Relaxed crystal structures

Ni2MnTiO6 (R3), relaxed in r2SCAN+U:
{"group": "R3", "cell": {"a": 4.983, "c": 13.561}, "sites": [["Ti", "3a", 0, 0, 0.996], ["Mn", "3a", 0, 0, 0.4897], ["Ni", "3a", 0, 0, 0.2855], ["Ni", "3a", 0, 0, 0.7915], ["O", "9b", 0.0442, 0.3511, 0.061], ["O", "9b", 0.6611, 0.9606, 0.5582]]}

Ni2InRuO6 (R3), relaxed in r2SCAN+U:
{"group": "R3", "cell": {"a": 5.174, "c": 13.924}, "sites": [["In", "3a", 0, 0, 0], ["Ru", "3a", 0, 0, 0.4896], ["Ni", "3a", 0, 0, 0.2879], ["Ni", "3a", 0, 0, 0.7933], ["O", "9b", 0.0356, 0.3842, 0.0619], ["O", "9b", 0.6606, 0.9783, 0.5559]]}

Ni3MnFeGaO8 (R3m), relaxed in r2SCAN+U:
{"group": "R3m", "cell": {"a": 5.81, "c": 14.536}, "sites": [["Mn", "3a", 0, 0, 0], ["Fe", "3a", 0, 0, 0.3667], ["Ga", "3a", 0, 0, 0.6326], ["Ni", "9b", 0.5005, 0.4995, 0.4991], ["O", "3a", 0, 0, 0.2411], ["O", "3a", 0, 0, 0.7579], ["O", "9b", 0.1534, 0.8466, 0.0773], ["O", "9b", 0.8435, 0.1565, 0.9214]]}

Ni3Mn2GeO8 (R3m), relaxed in r2SCAN+U:
{"group": "R3m", "cell": {"a": 5.844, "c": 14.637}, "sites": [["Mn", "3a", 0, 0, 0], ["Mn", "3a", 0, 0, 0.3621], ["Ge", "3a", 0, 0, 0.6246], ["Ni", "9b", 0.5023, 0.4977, 0.494], ["O", "3a", 0, 0, 0.2317], ["O", "3a", 0, 0, 0.7458], ["O", "9b", 0.1505, 0.8495, 0.0751], ["O", "9b", 0.8349, 0.1651, 0.9163]]}

Ni3CoMnGeO8 (R3m), relaxed in r2SCAN+U:
{"group": "R3m", "cell": {"a": 5.799, "c": 14.62}, "sites": [["Mn", "3a", 0, 0, 0], ["Co", "3a", 0, 0, 0.3602], ["Ge", "3a", 0, 0, 0.6257], ["Ni", "9b", 0.5023, 0.4977, 0.4936], ["O", "3a", 0, 0, 0.2316], ["O", "3a", 0, 0, 0.7465], ["O", "9b", 0.1503, 0.8497, 0.0732], ["O", "9b", 0.8359, 0.1641, 0.9169]]}

Ni3MnFe2O8 (Imma), relaxed in r2SCAN+U:
{"group": "Imma", "cell": {"a": 5.839, "b": 11.897, "c": 8.252}, "sites": [["Ni", "4a", 0, 0, 0], ["Mn", "4e", 0, 0.25, 0.9892], ["Ni", "8g", 0.25, 0.1259, 0.25], ["Fe", "8h", 0, 0.1197, 0.628], ["O", "4e", 0, 0.25, 0.2188], ["O", "4e", 0, 0.25, 0.7581], ["O", "8h", 0, 0.0092, 0.2483], ["O", "16j", 0.2282, 0.1328, 1]]}

Ni3Fe2CrO7F (Imma), relaxed in r2SCAN+U:
{"group": "Imma", "cell": {"a": 5.94, "b": 12.071, "c": 8.205}, "sites": [["Ni", "4a", 0, 0, 0], ["Cr", "4e", 0, 0.25, 0.9802], ["Ni", "8g", 0.25, 0.1136, 0.25], ["Fe", "8h", 0, 0.1207, 0.6184], ["F", "4e", 0, 0.25, 0.2346], ["O", "4e", 0, 0.25, 0.7471], ["O", "8h", 0, 0.0056, 0.2504], ["O", "16j", 0.2297, 0.13, 1.0065]]}

Ni3Fe2TiO8 (P2), relaxed in r2SCAN+U:
{"group": "P2", "cell": {"a": 5.888, "b": 3.035, "c": 8.318, "beta": 90.31}, "sites": [["Ni", "1a", 0, 0, 0], ["Ni", "2e", 0.2459, 0.5118, 0.7317], ["Fe", "2e", 0.2437, 0.0056, 0.3671], ["Ti", "1c", 0.5, 0.0841, 0], ["O", "2e", 0.0192, 0.0077, 0.763], ["O", "2e", 0.2516, 0.503, 0.4925], ["O", "2e", 0.2675, 0.5108, 0.9933], ["O", "2e", 0.4917, 0.0058, 0.77]]}

Ni3Fe2SnO8 (P2/m), relaxed in r2SCAN+U:
{"group": "P2/m", "cell": {"a": 5.972, "b": 3.086, "c": 8.355, "beta": 89.89}, "sites": [["Ni", "1a", 0, 0, 0], ["Sn", "1d", 0.5, 0, 0], ["Ni", "2n", 0.2387, 0.5, 0.7287], ["Fe", "2m", 0.2421, 0, 0.3694], ["O", "2m", 0.0145, 0, 0.7626], ["O", "2n", 0.2472, 0.5, 0.4909], ["O", "2n", 0.2593, 0.5, 0.9878], ["O", "2m", 0.4849, 0, 0.7587]]}

Ni2FeCrO5 (C2/m), relaxed in r2SCAN+U:
{"group": "C2/m", "cell": {"a": 20.916, "b": 2.99, "c": 5.879, "beta": 98.17}, "sites": [["Fe", "4i", 0.0515, 0, 0.2759], ["Cr", "4i", 0.5971, 0, 0.7995], ["Ni", "4i", 0.1995, 0, 0.1087], ["Ni", "4i", 0.1987, 0, 0.5894], ["O", "4i", 0.5011, 0, 0.751], ["O", "4i", 0.1002, 0, 0.0268], ["O", "4i", 0.0998, 0, 0.5747], ["O", "4i", 0.694, 0, 0.8507], ["O", "4i", 0.7042, 0, 0.3476]]}

Ni2Fe2O5 (C2/m), relaxed in r2SCAN+U:
{"group": "C2/m", "cell": {"a": 20.939, "b": 3.017, "c": 5.901, "beta": 98.41}, "sites": [["Fe", "4i", 0.053, 0, 0.2761], ["Fe", "4i", 0.5962, 0, 0.7999], ["Ni", "4i", 0.2007, 0, 0.1082], ["Ni", "4i", 0.199, 0, 0.5864], ["O", "4i", 0.5012, 0, 0.7519], ["O", "4i", 0.1007, 0, 0.0323], ["O", "4i", 0.0999, 0, 0.572], ["O", "4i", 0.6956, 0, 0.85], ["O", "4i", 0.7043, 0, 0.3468]]}

Ni3MnFe2O8 (Imma), relaxed in HSE06:
{"group": "Imma", "cell": {"a": 5.822, "b": 11.864, "c": 8.238}, "sites": [["Ni", "4a", 0, 0, 0], ["Mn", "4e", 0, 0.25, 0.9895], ["Ni", "8g", 0.25, 0.1257, 0.25], ["Fe", "8h", 0, 0.1201, 0.6284], ["O", "4e", 0, 0.25, 0.2167], ["O", "4e", 0, 0.25, 0.7585], ["O", "8h", 0, 0.0086, 0.2488], ["O", "16j", 0.2278, 0.1335, -0.0007]]}
